Relaxed structures from a DFT study of the reaction C2F3O* → CF3* + CO* at a full inhibitor layer of CF3COOH (bound by CF3COOH → C2OF3* + O* + ½ H2; 3.9 per nm²) on bare Mo(110)

They can include metastable forms and reference structures, such as a clean host or a free molecule. Learned potentials proposed many of the starting structures, and made any amorphous part.

A slab (C12F18Mo88O12), relaxed in r2SCAN+rVV10 with the first 44 atoms held:
130
Lattice="12.9631 0 0 -6.1003 11.8623 0 0 0 25" pbc="T T F"
Mo 6.482 0 6
Mo 9.15 0.539 6
Mo 11.819 1.078 6
Mo 1.525 1.618 6
Mo 4.194 2.157 6
Mo 6.863 2.696 6
Mo 9.532 3.235 6
Mo -0.762 3.774 6
Mo 1.906 4.314 6
Mo 4.575 4.853 6
Mo 7.244 5.392 6
Mo -3.05 5.931 6
Mo -0.381 6.47 6
Mo 2.288 7.01 6
Mo 4.957 7.549 6
Mo 7.625 8.088 6
Mo -2.669 8.627 6
Mo 0 9.166 6
Mo 2.669 9.706 6
Mo 5.338 10.245 6
Mo -4.957 10.784 6
Mo -2.288 11.323 6
Mo 0 0 8.223
Mo 2.669 0.539 8.223
Mo 5.338 1.078 8.223
Mo 8.007 1.618 8.223
Mo 10.676 2.157 8.223
Mo 0.381 2.696 8.223
Mo 3.05 3.235 8.223
Mo 5.719 3.774 8.223
Mo 8.388 4.314 8.223
Mo -1.906 4.853 8.223
Mo 0.763 5.392 8.223
Mo 3.431 5.931 8.223
Mo 6.1 6.47 8.223
Mo 8.769 7.01 8.223
Mo -1.525 7.549 8.223
Mo 1.144 8.088 8.223
Mo 3.813 8.627 8.223
Mo 6.482 9.166 8.223
Mo -3.813 9.706 8.223
Mo -1.144 10.245 8.223
Mo 1.525 10.784 8.223
Mo 4.194 11.323 8.223
Mo 6.509 0.023 10.414
Mo 4.185 2.13 10.404
Mo 9.531 3.268 10.432
Mo -0.724 3.753 10.445
Mo 1.905 4.305 10.448
Mo 4.975 7.558 10.449
Mo -2.663 8.595 10.449
Mo 2.681 9.707 10.394
Mo -4.952 10.764 10.409
Mo 9.161 0.565 10.483
Mo 11.816 1.094 10.49
Mo 1.536 1.597 10.459
Mo 6.858 2.715 10.48
Mo 4.563 4.859 10.504
Mo 7.24 5.386 10.47
Mo -3.052 5.935 10.491
Mo -0.396 6.433 10.468
Mo 2.301 7.024 10.494
Mo 7.62 8.112 10.459
Mo 0.013 9.153 10.472
Mo 5.353 10.281 10.499
Mo -2.273 11.3 10.467
Mo -1.096 10.259 12.534
Mo 2.589 0.555 12.634
Mo 7.91 1.65 12.635
Mo 5.73 3.798 12.587
Mo 8.785 6.978 12.616
Mo 1.151 8.113 12.583
Mo 1.603 10.808 12.639
Mo 4.198 11.375 12.611
Mo 0.136 0 12.748
Mo 5.289 1.139 12.676
Mo 10.548 2.23 12.67
Mo 0.292 2.72 12.693
Mo 3.008 3.218 12.651
Mo 8.376 4.355 12.735
Mo -1.954 4.727 12.717
Mo 0.778 5.426 12.723
Mo 3.427 5.95 12.672
Mo 6.13 6.573 12.688
Mo 3.848 8.753 12.664
Mo 6.521 9.143 12.694
Mo -3.758 9.71 12.664
Mo -1.513 7.616 12.801
O 3.75 1.681 13.849
O 6.758 4.966 13.805
O -2.151 9.197 13.842
O 2.252 9.272 13.831
O -0.354 4.248 13.876
O 0.067 7.016 13.86
O -0.046 11.367 14.05
O 4.529 7.147 14.097
C 7.031 0.487 14.187
O 10.768 0.815 14.156
C 12.103 1.287 14.164
C 9.739 5.569 14.21
O 7.559 10.321 14.209
C -4.265 11.131 14.24
C 3.011 4.441 14.335
O -2.921 6.926 14.252
C 5.356 8.257 14.253
O 2.205 5.502 14.375
F 4.979 3.607 15.337
C -0.598 1.778 15.571
F 8.763 3.91 15.557
C 3.79 4.206 15.625
C 9.271 5.165 15.591
C -3.66 11.089 15.647
F -2.361 11.415 15.607
C 7.372 0.61 15.662
F 0.629 2.324 15.663
C 5.411 8.667 15.728
F 8.436 1.408 15.818
F 5.39 10.008 15.831
F 11.467 2.712 15.935
F 8.313 5.98 16.053
F -3.764 9.855 16.157
F 1.567 11.277 16.191
F 4.061 5.328 16.29
F 6.535 8.227 16.306
F 6.349 1.128 16.353
F 3.118 3.388 16.435
F 4.372 8.191 16.413
F 1.839 0.067 16.491
F 12.273 0.787 16.463
F 10.273 5.178 16.472

A slab (C12F18Mo88O12), relaxed in r2SCAN+rVV10 with the first 44 atoms held:
130
Lattice="12.9631 0 0 -6.1003 11.8623 0 0 0 25" pbc="T T F"
Mo 6.482 0 6
Mo 9.15 0.539 6
Mo 11.819 1.078 6
Mo 1.525 1.618 6
Mo 4.194 2.157 6
Mo 6.863 2.696 6
Mo 9.532 3.235 6
Mo -0.762 3.774 6
Mo 1.906 4.314 6
Mo 4.575 4.853 6
Mo 7.244 5.392 6
Mo -3.05 5.931 6
Mo -0.381 6.47 6
Mo 2.288 7.01 6
Mo 4.957 7.549 6
Mo 7.625 8.088 6
Mo -2.669 8.627 6
Mo 0 9.166 6
Mo 2.669 9.706 6
Mo 5.338 10.245 6
Mo -4.957 10.784 6
Mo -2.288 11.323 6
Mo 0 0 8.223
Mo 2.669 0.539 8.223
Mo 5.338 1.078 8.223
Mo 8.007 1.618 8.223
Mo 10.676 2.157 8.223
Mo 0.381 2.696 8.223
Mo 3.05 3.235 8.223
Mo 5.719 3.774 8.223
Mo 8.388 4.314 8.223
Mo -1.906 4.853 8.223
Mo 0.763 5.392 8.223
Mo 3.431 5.931 8.223
Mo 6.1 6.47 8.223
Mo 8.769 7.01 8.223
Mo -1.525 7.549 8.223
Mo 1.144 8.088 8.223
Mo 3.813 8.627 8.223
Mo 6.482 9.166 8.223
Mo -3.813 9.706 8.223
Mo -1.144 10.245 8.223
Mo 1.525 10.784 8.223
Mo 4.194 11.323 8.223
Mo 6.51 0.023 10.415
Mo 4.185 2.13 10.404
Mo 9.531 3.268 10.432
Mo -0.724 3.753 10.444
Mo 1.905 4.304 10.447
Mo 4.975 7.557 10.45
Mo -2.663 8.596 10.45
Mo 2.68 9.707 10.394
Mo -4.952 10.764 10.409
Mo 9.161 0.565 10.483
Mo 11.816 1.094 10.49
Mo 1.536 1.598 10.459
Mo 6.858 2.715 10.48
Mo 4.563 4.859 10.505
Mo 7.241 5.388 10.471
Mo -3.051 5.936 10.492
Mo -0.397 6.433 10.468
Mo 2.301 7.024 10.492
Mo 7.619 8.113 10.46
Mo 0.013 9.152 10.472
Mo 5.353 10.281 10.499
Mo -2.272 11.3 10.467
Mo -1.095 10.259 12.535
Mo 2.59 0.555 12.634
Mo 7.911 1.652 12.633
Mo 5.731 3.798 12.586
Mo 8.783 6.978 12.618
Mo 1.151 8.11 12.58
Mo 1.603 10.808 12.642
Mo 4.197 11.376 12.612
Mo 0.136 0 12.748
Mo 5.289 1.138 12.676
Mo 10.548 2.231 12.67
Mo 0.292 2.72 12.693
Mo 3.009 3.219 12.653
Mo 8.376 4.355 12.734
Mo -1.955 4.727 12.717
Mo 0.778 5.425 12.721
Mo 3.424 5.949 12.67
Mo 6.13 6.573 12.69
Mo 3.845 8.756 12.663
Mo 6.524 9.142 12.695
Mo -3.759 9.712 12.664
Mo -1.513 7.616 12.802
O 3.751 1.682 13.85
O 6.758 4.964 13.805
O -2.153 9.197 13.841
O 2.248 9.268 13.832
O -0.355 4.248 13.876
O 0.065 7.014 13.858
O 4.529 7.147 14.09
O -0.046 11.367 14.054
C 7.03 0.489 14.186
O 10.763 0.817 14.157
C 12.1 1.284 14.165
C 9.739 5.571 14.211
O 7.563 10.32 14.207
C -4.263 11.133 14.24
C 3.009 4.443 14.336
O -2.921 6.929 14.252
C 5.346 8.267 14.251
O 2.202 5.503 14.374
F 4.976 3.614 15.343
C -0.599 1.778 15.57
F 8.763 3.915 15.56
C 3.788 4.214 15.627
C 9.27 5.169 15.592
C -3.658 11.093 15.648
F -2.357 11.409 15.606
C 7.366 0.633 15.661
F 0.628 2.325 15.659
C 5.379 8.671 15.726
F 8.437 1.424 15.804
F 5.417 10.01 15.837
F 11.465 2.71 15.934
F 8.312 5.985 16.053
F -3.772 9.861 16.163
F 1.549 11.31 16.216
F 6.345 1.175 16.337
F 4.057 5.338 16.288
F 6.463 8.174 16.336
F 3.115 3.397 16.439
F 4.297 8.24 16.379
F 1.847 0.079 16.488
F 12.275 0.788 16.464
F 10.272 5.184 16.473
